Relaxed structures from a DFT study of one Ir atom on free-standing pristine monolayer 1H-WS2

They can include metastable forms and reference structures, such as a clean host or a free molecule. Learned potentials proposed many of the starting structures, and made any amorphous part.

A slab (IrS54W27, net moment 3 μB), relaxed in r2SCAN+rVV10:
82
Lattice="14.2655 8.2362 0 -14.2655 8.2362 0 0 0 17" pbc="T T F"
S 1.574 0.913 6.387
S -0.005 3.643 6.38
S -6.343 3.661 6.354
S -3.17 3.653 6.37
S 3.166 3.653 6.367
S 6.346 3.665 6.365
S -11.1 6.408 6.366
S -7.925 6.41 6.351
S -4.753 6.41 6.354
S -1.587 6.398 6.364
S 1.579 6.4 6.358
S 4.753 6.401 6.355
S 7.932 6.409 6.371
S 11.116 6.423 6.425
S 3.167 9.148 6.351
S 12.675 9.125 6.425
S -9.516 9.157 6.364
S -6.339 9.159 6.358
S -3.167 9.157 6.366
S -0.008 9.152 6.363
S 6.338 9.152 6.354
S 9.504 9.154 6.368
S -4.744 11.91 6.38
S -1.589 11.906 6.386
S 1.581 11.898 6.366
S 4.751 11.898 6.352
S -0.014 14.65 6.413
W 3.17 1.829 7.94
W -7.928 4.578 7.915
W -4.762 4.582 7.92
W -1.589 4.574 7.936
W 1.585 4.576 7.929
W 4.754 4.575 7.925
W 7.925 4.579 7.937
W -9.504 7.322 7.921
W -6.34 7.324 7.917
W -3.171 7.321 7.924
W -0.002 7.319 7.924
W 3.168 7.318 7.917
W 6.331 7.323 7.92
W 9.493 7.352 7.947
W -7.925 10.069 7.925
W -4.756 10.065 7.928
W -1.585 10.066 7.939
W 1.587 10.059 7.921
W 4.751 10.066 7.915
W 7.914 10.072 7.927
W 11.059 10.066 7.946
W 3.175 12.808 7.926
W 0.008 1.824 7.965
W -12.663 7.319 7.955
W -3.16 12.807 7.964
W 0.01 12.796 7.954
W -1.571 15.55 7.974
S -6.35 3.67 9.483
S -3.191 3.678 9.495
S 0.007 3.677 9.502
S 3.172 3.665 9.494
S 6.336 3.66 9.491
S -11.064 6.398 9.496
S -7.92 6.406 9.481
S -4.76 6.41 9.484
S -1.588 6.409 9.491
S 1.586 6.409 9.486
S 4.749 6.407 9.484
S 7.9 6.414 9.496
S -12.67 9.148 9.519
S -9.503 9.149 9.491
S -6.343 9.148 9.486
S -3.174 9.146 9.493
S 0.005 9.145 9.49
S 3.172 9.146 9.48
S 6.327 9.154 9.483
S 9.481 9.168 9.514
S -4.766 11.882 9.502
S -1.577 11.887 9.519
S 1.606 11.872 9.496
S 4.761 11.893 9.482
S -1.617 1.045 9.609
S 10.968 6.366 9.611
S 0.138 14.56 9.594
Ir -1.554 15.54 10.649

A slab (IrS54W27, net moment 1 μB), relaxed in r2SCAN+rVV10:
82
Lattice="14.2655 8.2362 0 -14.2655 8.2362 0 0 0 17" pbc="T T F"
S -1.6 0.923 6.181
S 1.598 0.921 6.185
S -6.342 3.661 6.195
S -3.177 3.671 6.188
S 0 3.671 6.186
S 3.175 3.659 6.201
S 6.341 3.661 6.204
S -11.077 6.394 6.175
S -7.92 6.407 6.195
S -4.755 6.412 6.198
S -1.585 6.408 6.2
S 1.585 6.404 6.203
S 4.754 6.404 6.204
S 7.923 6.404 6.2
S 11.086 6.4 6.186
S -0.001 9.149 6.204
S 3.168 9.146 6.202
S 6.335 9.147 6.198
S -9.505 9.157 6.197
S -6.337 9.154 6.202
S -3.169 9.152 6.204
S 9.497 9.151 6.188
S -4.754 11.896 6.203
S -1.581 11.892 6.201
S 1.582 11.888 6.197
S 4.756 11.891 6.195
S 0 14.627 6.185
W -3.19 1.841 7.743
W -0.006 1.835 7.731
W -12.666 7.312 7.726
W 12.673 7.323 7.731
W -7.926 4.575 7.758
W -4.758 4.58 7.758
W -1.585 4.573 7.758
W 1.583 4.57 7.762
W 4.755 4.576 7.768
W 7.926 4.576 7.766
W -9.509 7.319 7.755
W -6.34 7.323 7.763
W -3.17 7.321 7.765
W -0.001 7.319 7.766
W 3.17 7.318 7.767
W 6.34 7.32 7.765
W 9.512 7.322 7.758
W -11.086 10.068 7.762
W -7.922 10.066 7.766
W -4.753 10.067 7.768
W -1.586 10.065 7.768
W 1.586 10.063 7.766
W 4.753 10.064 7.763
W 7.92 10.065 7.758
W -3.167 12.815 7.762
W 0.003 12.802 7.762
W 3.171 12.81 7.755
S -1.563 0.902 9.336
S -0.003 3.644 9.32
S -6.341 3.66 9.321
S -3.174 3.659 9.318
S 3.168 3.656 9.328
S 6.342 3.66 9.33
S -11.096 6.406 9.311
S -7.927 6.405 9.322
S -4.757 6.405 9.327
S -1.586 6.4 9.327
S 1.583 6.399 9.329
S 4.756 6.405 9.331
S 7.93 6.409 9.327
S 11.107 6.415 9.32
S -12.731 9.107 9.331
S -9.51 9.147 9.324
S -3.17 9.15 9.331
S 0.001 9.149 9.331
S 3.171 9.149 9.33
S -6.339 9.151 9.33
S 6.34 9.152 9.326
S 9.509 9.155 9.318
S -4.751 11.901 9.329
S -1.583 11.9 9.329
S 1.589 11.897 9.324
S 4.754 11.898 9.322
S 0.013 14.707 9.331
Ir -0.077 0.045 10.825

A slab (IrS54W27, net moment 3 μB), relaxed in r2SCAN+rVV10:
82
Lattice="14.2655 8.2362 0 -14.2655 8.2362 0 0 0 17" pbc="T T F"
S -1.542 0.913 6.425
S 1.578 0.913 6.424
S -3.146 3.642 6.385
S 0.018 3.634 6.411
S 3.181 3.642 6.386
S -6.315 3.65 6.366
S -11.083 6.4 6.37
S -7.914 6.398 6.364
S -4.74 6.388 6.363
S -1.567 6.392 6.365
S 1.603 6.391 6.366
S 4.776 6.388 6.364
S 7.951 6.398 6.365
S -9.509 9.145 6.379
S -6.329 9.139 6.358
S -3.156 9.14 6.351
S 0.018 9.137 6.352
S 3.192 9.139 6.352
S 6.366 9.138 6.358
S 9.546 9.144 6.38
S -7.915 11.887 6.366
S -4.742 11.887 6.355
S -1.567 11.884 6.354
S 1.604 11.884 6.354
S 4.778 11.886 6.354
S -3.146 14.636 6.371
S 0.018 14.625 6.368
W -7.907 4.564 7.924
W -4.737 4.566 7.938
W 4.772 4.565 7.939
W -9.495 7.309 7.936
W -6.324 7.31 7.924
W -3.156 7.316 7.921
W 0.018 7.317 7.926
W 3.193 7.316 7.921
W 6.361 7.31 7.925
W 9.532 7.309 7.936
W -7.906 10.056 7.928
W -4.74 10.055 7.917
W -1.568 10.053 7.915
W 1.605 10.053 7.915
W 4.777 10.055 7.917
W 7.942 10.056 7.928
W -6.322 12.801 7.924
W -3.154 12.793 7.92
W 0.018 12.789 7.927
W 3.191 12.793 7.92
W -1.549 15.517 7.947
W 1.586 15.516 7.946
W -3.151 1.831 7.963
W 0.019 1.837 7.973
W -1.576 4.581 7.953
W 1.61 4.581 7.954
W -11.078 10.066 7.963
S -3.155 3.662 9.518
S 3.191 3.661 9.518
S -7.905 6.392 9.49
S -4.74 6.403 9.49
S -1.577 6.426 9.495
S 1.613 6.426 9.496
S 4.776 6.402 9.491
S 7.942 6.392 9.491
S -9.474 9.139 9.502
S -6.318 9.14 9.486
S -3.155 9.146 9.481
S 0.018 9.148 9.482
S 3.192 9.146 9.481
S 6.355 9.14 9.487
S 9.511 9.139 9.502
S -7.901 11.886 9.493
S -4.739 11.88 9.484
S -1.571 11.874 9.484
S 1.608 11.874 9.484
S 4.775 11.88 9.484
S 7.938 11.886 9.493
S -3.157 14.606 9.496
S 0.018 14.599 9.514
S 3.194 14.606 9.495
S 0.016 3.809 9.591
S -12.564 9.049 9.609
S 12.602 9.05 9.609
Ir 0.02 1.854 10.649

A slab (IrS54W27, net moment 3 μB), relaxed in r2SCAN+rVV10:
82
Lattice="14.2655 8.2362 0 -14.2655 8.2362 0 0 0 17" pbc="T T F"
S 10.945 6.32 6.626
S -4.761 6.42 6.723
S 4.735 6.376 6.734
S 7.881 6.396 6.724
S 3.179 9.14 6.723
S 6.345 9.145 6.726
S -6.377 9.15 6.734
S -3.173 9.159 6.726
S -0.004 9.151 6.737
S -4.786 11.865 6.724
S 7.922 11.895 6.737
S 3.134 3.61 6.827
S 6.301 3.638 6.751
S -3.159 3.667 6.809
S -7.948 6.411 6.762
S -1.583 6.4 6.755
S 1.577 6.385 6.762
S -9.572 9.146 6.827
S 9.542 9.181 6.786
S -1.544 11.91 6.786
S 1.596 11.905 6.809
S 4.751 11.902 6.755
S -0.001 3.634 6.871
S -11.12 6.419 6.871
S -1.573 0.975 6.968
S 0.057 14.624 6.968
S 1.501 0.867 7.075
W 12.481 7.207 8.234
W -4.779 4.613 8.304
W 4.743 4.571 8.332
W 7.898 4.56 8.29
W -6.34 7.328 8.298
W -3.179 7.339 8.294
W -0.004 7.335 8.312
W 3.175 7.319 8.298
W 6.316 7.312 8.29
W 9.46 7.302 8.293
W 1.604 10.028 8.304
W -7.936 10.059 8.332
W -4.776 10.051 8.29
W -1.594 10.06 8.307
W 4.766 10.051 8.294
W 7.915 10.063 8.307
W -3.212 12.779 8.293
W 6.35 12.802 8.312
W -3.209 1.903 8.44
W -1.585 4.629 8.378
W 1.587 4.606 8.382
W -9.483 7.308 8.382
W 0.043 12.743 8.441
W 3.216 12.785 8.378
W 3.18 1.837 8.456
W -0.033 1.995 8.631
W 1.711 15.447 8.631
S 6.342 3.662 9.882
S -3.246 3.801 9.921
S 10.975 6.337 9.854
S -7.866 6.386 9.891
S -4.763 6.44 9.863
S 4.752 6.414 9.871
S 7.883 6.389 9.854
S -1.604 6.48 9.893
S 1.597 6.468 9.891
S -6.335 9.146 9.872
S 3.195 9.128 9.862
S 6.334 9.134 9.86
S 9.451 9.13 9.897
S -3.188 9.155 9.86
S -0.005 9.152 9.871
S 1.669 11.762 9.921
S 4.809 11.844 9.893
S -4.791 11.869 9.854
S -1.633 11.857 9.897
S 7.923 11.893 9.871
S 3.195 3.711 9.955
S 0.021 3.88 10.037
S -10.895 6.315 10.037
Ir 13.672 7.894 10.017
S -9.455 9.149 9.955
S 1.671 0.965 10.123
S -1.736 1.541 10.374
S 0.467 14.199 10.374

A slab (IrS54W27, net moment 3 μB), relaxed in r2SCAN+rVV10:
82
Lattice="14.2655 8.2362 0 -14.2655 8.2362 0 0 0 17" pbc="T T F"
S -5.042 11.719 6.836
S -1.491 1.2 6.922
S -6.279 3.637 6.935
S 6.213 3.627 6.923
S -3.135 3.745 6.934
S 3.139 3.72 6.93
S 0.042 3.907 6.882
S -10.981 6.39 6.904
S -7.889 6.366 6.925
S -4.74 6.42 6.93
S 4.73 6.429 6.926
S 7.821 6.352 6.929
S -1.582 6.515 6.932
S 1.595 6.531 6.925
S -9.526 9.138 6.932
S -6.417 9.075 6.924
S 6.386 9.147 6.936
S -3.193 9.188 6.936
S -0.006 9.241 6.938
S 3.223 9.177 6.929
S 1.748 11.854 6.859
S 4.841 11.883 6.93
S -3.437 14.428 6.885
S 0.162 14.619 6.915
S 1.636 1.002 6.961
S 9.586 9.113 6.962
S -1.633 12.016 7.009
W -3.131 1.931 8.5
W 3.19 1.884 8.5
W 0.077 2.195 8.5
W 7.769 4.493 8.5
W -7.86 4.553 8.5
W -4.722 4.604 8.5
W 4.696 4.604 8.5
W -1.552 4.706 8.5
W 1.593 4.724 8.5
W 9.392 7.243 8.5
W -12.479 7.301 8.5
W -9.456 7.295 8.5
W -6.345 7.282 8.5
W 6.306 7.312 8.5
W -3.18 7.374 8.5
W 0.007 7.424 8.5
W 3.187 7.376 8.5
Ir 13.52 7.981 8.5
W -7.978 10.036 8.5
W -4.87 9.987 8.5
W 7.985 10.044 8.5
W -1.614 10.12 8.5
W 1.646 10.091 8.5
W 4.813 10.07 8.5
W -3.663 12.564 8.5
W 0.306 12.693 8.5
W 3.269 12.801 8.5
W -1.766 14.122 8.5
S 1.635 1.002 10.038
S 9.586 9.113 10.039
S -1.633 12.016 9.991
S -1.491 1.2 10.078
S -6.279 3.637 10.065
S 6.213 3.627 10.077
S -3.135 3.745 10.066
S 3.139 3.72 10.07
S 0.042 3.907 10.118
S -10.981 6.39 10.096
S -7.889 6.366 10.075
S -4.74 6.42 10.07
S 4.73 6.429 10.074
S 7.821 6.352 10.071
S -1.582 6.515 10.068
S 1.595 6.53 10.075
S -9.526 9.138 10.067
S -6.417 9.075 10.076
S 6.386 9.147 10.064
S -3.193 9.188 10.064
S -0.006 9.241 10.062
S 3.223 9.177 10.071
S 1.748 11.854 10.141
S 4.841 11.883 10.07
S -3.437 14.428 10.115
S 0.162 14.619 10.085
S -5.042 11.719 10.165

A slab (IrS54W27, net moment 3 μB), relaxed in r2SCAN+rVV10:
82
Lattice="14.2655 8.2362 0 -14.2655 8.2362 0 0 0 17" pbc="T T F"
S 0.302 14.481 5.841
S -10.953 6.378 6.041
S 7.851 6.367 5.989
S 1.681 11.828 6.048
S 1.593 0.918 6.064
S -0.014 3.623 6.119
S 3.161 3.648 6.083
S -6.318 3.672 6.124
S -3.167 3.659 6.13
S -7.848 6.419 6.099
S -4.72 6.426 6.12
S -1.583 6.399 6.123
S 1.563 6.384 6.096
S 4.718 6.381 6.06
S 3.19 9.123 6.077
S -9.47 9.159 6.077
S -6.288 9.188 6.107
S -3.145 9.185 6.114
S 0 9.153 6.089
S 6.347 9.164 6.086
S 9.474 9.233 6.088
S -7.91 11.894 6.085
S 4.826 11.885 6.077
S -4.698 11.968 6.102
S -1.585 11.955 6.084
S 11.146 6.569 6.213
S 12.651 9.115 6.171
Ir -1.144 15.408 7.419
W 4.751 4.566 7.638
W 7.939 4.604 7.637
W -9.442 7.329 7.642
W 3.163 7.298 7.644
W 6.298 7.305 7.612
W 9.317 7.408 7.593
W -11.077 10.048 7.635
W 1.614 10.039 7.638
W 4.767 10.059 7.646
W 0.112 12.802 7.571
W 3.243 12.789 7.62
W 1.689 15.493 7.561
W -0.011 1.782 7.666
W -7.893 4.589 7.671
W -4.737 4.598 7.692
W -1.582 4.562 7.693
W 1.58 4.551 7.662
W -3.147 7.349 7.683
W 0.004 7.327 7.667
W -6.294 7.355 7.676
W -7.9 10.079 7.653
W -4.714 10.133 7.669
W -1.556 10.117 7.653
W 7.916 10.071 7.683
W 11.014 10.101 7.728
W -3.145 12.949 7.662
S 0.148 14.59 9.137
S 0.01 3.617 9.235
S 3.179 3.635 9.208
S -6.332 3.672 9.249
S 6.355 3.676 9.202
S -11.025 6.388 9.178
S -7.882 6.429 9.229
S -1.567 6.416 9.241
S 1.585 6.392 9.22
S 4.742 6.388 9.201
S 7.861 6.414 9.195
W 11.267 7.246 9.211
S -12.657 9.087 9.174
S 3.183 9.129 9.208
S 6.312 9.123 9.211
S -9.487 9.156 9.209
S -6.301 9.204 9.229
S -3.133 9.21 9.229
S 0.015 9.177 9.219
S 1.644 11.877 9.175
S 4.784 11.887 9.216
S -4.702 12.011 9.22
S -1.545 12.011 9.182
S -3.175 3.699 9.276
S -4.728 6.441 9.251
S 9.494 9.126 9.333
S -1.662 0.992 9.353
S 11.017 6.403 11.159

A slab (IrS54W27, net moment 3 μB), relaxed in r2SCAN+rVV10:
82
Lattice="14.2655 8.2362 0 -14.2655 8.2362 0 0 0 17" pbc="T T F"
S 0.404 14.408 6.479
S -10.948 6.352 6.811
S -9.504 9.129 6.844
S 0.022 9.155 6.844
S 1.705 11.794 6.81
S 1.538 0.946 6.869
S 3.165 3.645 6.862
S -0.022 3.665 6.931
S -7.864 6.354 6.878
S -4.737 6.399 6.899
S -1.579 6.418 6.882
S 1.594 6.409 6.859
S 4.77 6.392 6.899
S -6.34 9.141 6.859
S 3.245 9.123 6.878
S -3.16 9.162 6.862
S 4.855 11.838 6.89
S -7.933 11.884 6.882
S -4.771 11.912 6.931
S -1.636 11.92 6.868
S -3.166 3.682 6.958
S 7.907 6.39 6.958
S 6.434 9.136 6.988
S 7.985 11.822 6.989
S -1.636 0.973 7.112
S 11.018 6.419 7.11
S 9.594 9.102 7.189
Ir -1.154 15.305 7.98
W 0.105 12.778 8.293
W 1.665 15.482 8.293
W 4.736 4.546 8.444
W 1.599 4.593 8.433
W -9.457 7.298 8.413
W -6.327 7.325 8.44
W 0.015 7.345 8.423
W 3.173 7.307 8.44
W -3.155 7.351 8.444
W -11.094 10.035 8.411
W -7.94 10.04 8.423
W -4.764 10.044 8.433
W 1.631 10.03 8.413
W -1.558 10.08 8.411
W 3.243 12.768 8.396
W 0.004 1.892 8.546
W 7.863 4.542 8.503
W -7.883 4.554 8.487
W -4.74 4.621 8.521
W -1.588 4.645 8.504
W 6.308 7.283 8.521
W 4.794 10.04 8.487
W -3.222 12.777 8.546
W 7.963 10.044 8.616
W -3.132 2.066 8.724
W 9.324 7.169 8.723
W 11.763 7.849 9.67
S 0.064 14.604 9.837
S 1.624 11.881 9.933
S 3.202 14.615 9.933
S 3.157 3.619 9.991
S 0.06 3.773 10.04
S -7.904 6.411 10.013
S 1.585 6.423 9.996
S 4.688 6.359 10.031
S -4.749 6.487 10.031
S -1.557 6.493 10.023
S -12.659 9.07 9.958
S -9.518 9.12 9.981
S -6.356 9.142 9.996
S 3.176 9.129 10.013
S -3.141 9.182 9.991
S 0.023 9.173 9.981
S -7.987 11.827 10.023
S -4.823 11.788 10.039
S -1.505 11.918 9.957
S 4.771 11.887 10.027
S -6.327 3.694 10.108
S 6.317 9.121 10.108
S -3.174 3.913 10.18
S 7.704 6.281 10.179
S 9.559 9.122 10.244
S -1.501 1.485 10.521
S -3.623 14.283 10.521

A slab (IrS54W27, net moment 3 μB), relaxed in r2SCAN+rVV10:
82
Lattice="14.2655 8.2362 0 -14.2655 8.2362 0 0 0 17" pbc="T T F"
S 0.319 14.469 5.902
S 7.889 6.382 6.128
S 1.696 11.803 6.121
S -1.585 11.913 6.142
S 1.531 0.923 6.218
S 3.156 3.632 6.208
S -6.325 3.664 6.235
S -10.981 6.384 6.161
S -7.874 6.414 6.203
S -4.738 6.423 6.213
S -1.586 6.387 6.221
S 1.576 6.37 6.197
S 4.744 6.374 6.178
S 11.085 6.499 6.232
S 0.01 9.127 6.165
S 3.209 9.106 6.172
S -9.501 9.156 6.196
S -6.315 9.179 6.203
S -3.162 9.165 6.19
S 6.369 9.157 6.205
S 9.501 9.24 6.24
S -7.911 11.894 6.198
S -4.709 11.939 6.184
S 4.826 11.876 6.177
S -0.031 3.609 6.262
S -3.17 3.656 6.258
S 12.629 9.046 6.445
Ir -1.263 15.192 7.516
W 0.12 12.768 7.634
W 7.952 4.598 7.747
W 3.176 7.291 7.747
W 6.324 7.304 7.737
W 9.378 7.419 7.735
W 1.62 10.023 7.72
W -1.559 10.085 7.72
W 3.233 12.773 7.713
W -3.154 12.905 7.723
W 1.632 15.475 7.673
W -7.905 4.586 7.776
W -4.754 4.613 7.799
W -1.594 4.58 7.818
W 1.581 4.556 7.78
W 4.756 4.559 7.755
W -9.462 7.325 7.755
W -3.158 7.346 7.771
W 0.007 7.32 7.757
W -6.313 7.351 7.773
W -11.101 10.035 7.765
W -7.913 10.074 7.762
W -4.725 10.113 7.758
W 4.772 10.052 7.75
W 7.921 10.079 7.811
W -0.033 1.811 7.857
W -3.253 1.91 7.907
S -1.538 11.957 9.236
S 0.108 14.539 9.235
S 3.178 3.632 9.327
S -7.898 6.425 9.334
S -1.573 6.441 9.343
S 1.59 6.403 9.323
S 4.753 6.385 9.315
S 7.901 6.407 9.312
S -4.743 6.458 9.348
S -12.687 9.068 9.314
S -9.499 9.148 9.326
S 3.182 9.124 9.304
S 6.314 9.124 9.33
S -6.311 9.196 9.327
S -3.135 9.201 9.312
S 0.014 9.169 9.297
S -7.903 11.906 9.313
S 1.635 11.855 9.26
S 4.772 11.881 9.318
S -4.694 11.982 9.307
S 3.21 14.609 9.274
S -6.347 3.688 9.363
S 0.016 3.679 9.375
S -3.21 3.767 9.413
W 11.408 7.464 9.353
S 9.474 9.137 9.486
S -1.664 1.226 9.653
S -3.059 14.471 11.098
